Relaxed surfaces of BiLa9S2P6 (P2/m)

Miller indices refer to the conventional cell with roughly a = 7.4 Å, b = 4.3 Å, c = 31.8 Å, beta = 90.0°. A slab's termination, or an adsorbate's site, needn't be the most stable one. Unless it was free, the lattice is the bulk crystal's, which may come from another functional.

A (11-6) slab (8 Bi, 72 La, 48 P and 16 S atoms), relaxed in r2SCAN with the first 72 atoms held:
144
Lattice="8.6034 0 0 4.274 38.8393 0 0 0 25.1834" pbc="T T F"
La 2.155 15.289 10.892
La 6.423 15.291 10.868
P 4.284 17.378 10.927
S 8.592 17.38 10.93
La 2.151 19.547 10.933
La 6.415 19.547 10.906
P 8.569 21.634 10.959
P 4.301 21.651 10.97
La 6.457 23.75 11.017
La 10.717 23.75 10.987
S 4.278 25.892 11.009
P 8.583 25.89 11.013
La 6.448 28.045 11.027
La 10.713 28.049 10.998
La 2.125 1.981 11.119
La 6.468 1.981 11.148
Bi 4.291 12.865 11.068
Bi 8.592 12.865 11.068
P 4.269 30.127 11.061
P 8.586 30.138 11.065
La 6.428 32.285 11.068
La 10.729 32.285 11.068
P 4.269 34.432 11.071
P 8.586 34.443 11.074
La 6.407 36.526 11.108
La 10.746 36.522 11.138
P 4.272 38.681 11.122
S 8.577 38.678 11.126
P 4.281 4.08 11.165
P 8.616 4.097 11.177
La 2.166 6.184 11.23
La 6.43 6.184 11.203
P 4.298 8.353 11.209
S 8.592 8.351 11.206
La 6.427 10.442 11.243
La 2.159 10.44 11.268
La 4.27 17.435 13.915
La 8.605 17.433 13.94
S 6.44 19.524 13.978
P 10.734 19.522 13.974
La 4.262 21.691 13.954
La 8.602 21.691 13.98
P 6.416 23.779 14.006
P 10.752 23.795 14.018
La 8.565 25.895 14.035
La 8.56 30.193 14.046
Bi 2.138 15.01 14.116
Bi 6.44 15.01 14.116
La 4.304 25.894 14.064
P 6.431 28.034 14.061
S 10.729 28.036 14.057
La 4.296 30.189 14.075
P 6.434 32.283 14.112
P 10.72 32.272 14.109
La 4.275 34.429 14.116
La 8.577 34.429 14.116
P 6.434 36.587 14.122
P 10.72 36.576 14.119
S 2.151 1.983 14.174
P 6.449 1.986 14.17
La 4.315 4.125 14.196
La 8.575 4.125 14.167
P 2.128 6.224 14.213
P 6.463 6.241 14.225
La 4.255 38.67 14.156
La 8.594 38.666 14.185
La 4.277 8.328 14.251
La 8.617 8.329 14.277
P 2.145 10.498 14.257
S 6.44 10.495 14.253
La 4.274 12.586 14.291
La 8.609 12.585 14.316
Bi 2.141 10.624 7.743
Bi 6.451 10.621 7.782
La 4.321 13.071 7.903
La 8.572 13.075 7.906
S 2.133 15.215 7.918
P 6.453 15.219 7.895
P 6.45 19.506 7.926
P 10.724 19.491 7.923
La 4.311 17.43 8.021
La 8.559 17.439 8.02
S 6.422 23.788 8.001
P 10.753 23.788 7.978
P 6.417 28.001 8.032
P 10.745 28.012 8.045
P 6.436 1.932 8.142
La 4.259 21.633 8.08
La 8.615 21.633 8.07
La 4.254 25.94 8.1
La 8.604 25.933 8.113
La 4.28 30.177 8.132
La 8.579 30.179 8.13
P 6.43 32.311 8.065
P 10.73 32.319 8.055
P 6.44 36.578 8.098
S 10.717 36.574 8.124
P 2.163 1.948 8.153
S 2.135 6.169 8.198
P 6.464 6.174 8.181
La 4.302 34.395 8.177
La 8.557 34.399 8.181
La 4.296 38.691 8.23
La 8.546 38.696 8.223
La 4.326 4.036 8.273
La 8.574 4.034 8.281
La 4.313 8.229 8.275
La 8.577 8.229 8.264
La 6.456 19.646 16.919
La 10.719 19.647 16.908
La 6.458 23.841 16.903
La 10.706 23.84 16.91
S 4.294 21.706 16.986
P 8.568 21.701 17.002
P 4.266 25.928 17.031
P 8.597 25.943 17.042
La 6.407 28.024 16.954
La 10.76 28.018 16.961
La 6.401 32.319 17.007
La 10.749 32.316 17.002
La 2.175 1.935 17.084
La 6.428 1.943 17.07
La 2.17 6.242 17.103
La 6.417 6.242 17.113
P 4.263 30.137 17.085
S 8.589 30.141 17.06
P 4.273 34.404 17.119
P 8.577 34.395 17.129
La 6.423 36.537 17.051
La 10.728 36.536 17.053
P 8.562 38.703 17.139
P 4.28 4.087 17.205
S 8.61 4.087 17.183
La 2.118 10.445 17.163
La 6.473 10.436 17.163
P 4.286 38.714 17.152
P 4.308 8.384 17.26
P 8.582 8.369 17.258
S 4.296 12.66 17.265
P 8.579 12.656 17.288
La 2.108 14.804 17.281
La 6.461 14.8 17.277
Bi 4.288 17.252 17.441
Bi 8.581 17.254 17.402

A (103) slab (4 Bi, 36 La, 24 P and 8 S atoms), relaxed in r2SCAN with the first 36 atoms held:
72
Lattice="4.3035 0 0 0 38.8507 0 0 0 25.1514" pbc="T T F"
La 2.152 2.408 10.843
S 0 4.512 10.899
La 2.152 6.705 10.911
P 0 8.772 10.921
Bi 0 0 11.042
La 2.152 10.906 10.987
P 0 13.028 10.987
La 2.152 15.166 10.976
P 0 17.276 11.048
La 2.152 19.425 11.042
P 0 21.574 11.035
La 2.152 23.684 11.107
P 0 25.823 11.096
La 2.152 27.945 11.096
P 0 30.079 11.162
La 2.152 32.146 11.172
S 0 34.338 11.184
La 2.152 36.443 11.24
La 0 4.587 13.911
La 0 8.812 13.929
P 2.152 6.662 13.952
P 2.152 10.933 14.002
La 0 13.009 14.003
S 2.152 15.178 14.033
La 0 17.352 14.046
Bi 2.152 2.145 14.087
P 2.152 19.416 14.075
La 0 21.57 14.087
P 2.152 23.724 14.099
La 0 25.788 14.129
S 2.152 27.962 14.141
La 0 30.13 14.171
P 2.152 32.207 14.172
La 0 34.328 14.245
P 2.152 36.478 14.223
La 0 38.553 14.263
Bi 2.152 36.622 7.775
La 0 0.25 7.855
P 2.152 2.396 7.909
P 2.152 6.67 7.913
S 2.152 10.921 7.947
La 0 4.548 7.975
P 2.152 15.144 7.994
P 2.152 19.469 8.024
La 0 8.743 8.071
La 0 13.104 8.113
La 0 17.312 8.116
S 2.152 23.694 8.066
P 2.152 27.89 8.111
La 0 21.507 8.173
La 0 25.863 8.223
La 0 30.041 8.23
P 2.152 32.156 8.188
La 0 34.202 8.211
La 2.152 6.767 16.848
La 2.152 10.998 16.858
La 2.152 15.184 16.95
S 0 8.838 16.983
P 0 13.035 16.993
P 0 17.252 17.02
La 2.152 19.433 16.995
La 2.152 23.672 17.028
P 0 21.55 17.083
P 0 25.844 17.088
La 2.152 27.942 17.071
P 0 30.063 17.141
La 2.152 32.197 17.1
La 2.152 36.399 17.109
La 2.152 1.986 17.221
P 0 34.391 17.24
S 0 38.689 17.266
Bi 0 4.399 17.425

A (102) slab (4 Bi, 36 La, 24 P and 8 S atoms), relaxed in r2SCAN with the first 28 atoms held:
72
Lattice="4.3035 0 0 0 35.0941 0 0 0 28.8641" pbc="T T F"
La 2.152 15.964 11.964
Bi 2.152 33.511 11.964
La 0 0.853 12.215
P 0 18.081 12.331
P 2.152 2.889 12.615
La 2.152 20.147 12.768
La 0 5.01 12.966
P 0 22.255 13.129
P 2.152 7.086 13.406
La 2.152 24.344 13.497
La 0 9.131 13.768
P 0 26.434 13.932
S 2.152 11.262 14.173
La 2.152 28.468 14.301
La 0 13.4 14.563
S 0 30.625 14.693
P 2.152 15.428 14.95
La 2.152 32.688 15.114
Bi 0 0 15.336
La 0 17.547 15.336
La 2.152 2.406 15.558
P 2.152 19.666 15.722
S 0 4.469 15.979
La 0 21.694 16.109
La 2.152 6.626 16.371
S 2.152 23.833 16.499
P 0 8.66 16.74
La 0 25.963 16.904
La 0 10.506 8.052
S 0 27.718 8.124
P 2.152 12.342 8.219
La 2.152 29.443 8.32
Bi 0 31.964 8.268
La 0 14.491 8.742
La 2.152 34.24 8.9
P 2.152 16.56 9
S 0 1.285 9.251
La 0 18.531 9.501
La 2.152 3.44 9.783
S 2.152 20.67 9.777
P 0 5.446 9.989
La 0 22.767 10.286
La 2.152 7.5 10.509
P 2.152 24.717 10.587
P 0 9.672 10.748
La 0 26.854 10.825
La 2.152 11.783 11.228
P 2.152 29.035 11.27
P 0 13.861 11.572
La 0 31.065 11.63
La 2.152 10.774 17.154
P 2.152 28.006 17.262
P 0 12.854 17.51
La 0 30.101 17.637
La 2.152 15.025 18.046
P 2.152 32.243 18.088
P 0 17.15 18.243
La 0 34.381 18.424
La 2.152 19.145 18.626
La 0 4.083 18.935
Bi 2.152 1.638 19.01
P 0 21.275 19.026
P 2.152 6.044 19.277
La 2.152 23.301 19.385
La 0 8.169 19.64
P 0 25.368 19.816
P 2.152 10.135 20.04
La 2.152 27.415 20.105
La 0 12.286 20.406
P 0 29.573 20.642
S 2.152 14.022 20.695
La 2.152 31.41 20.799
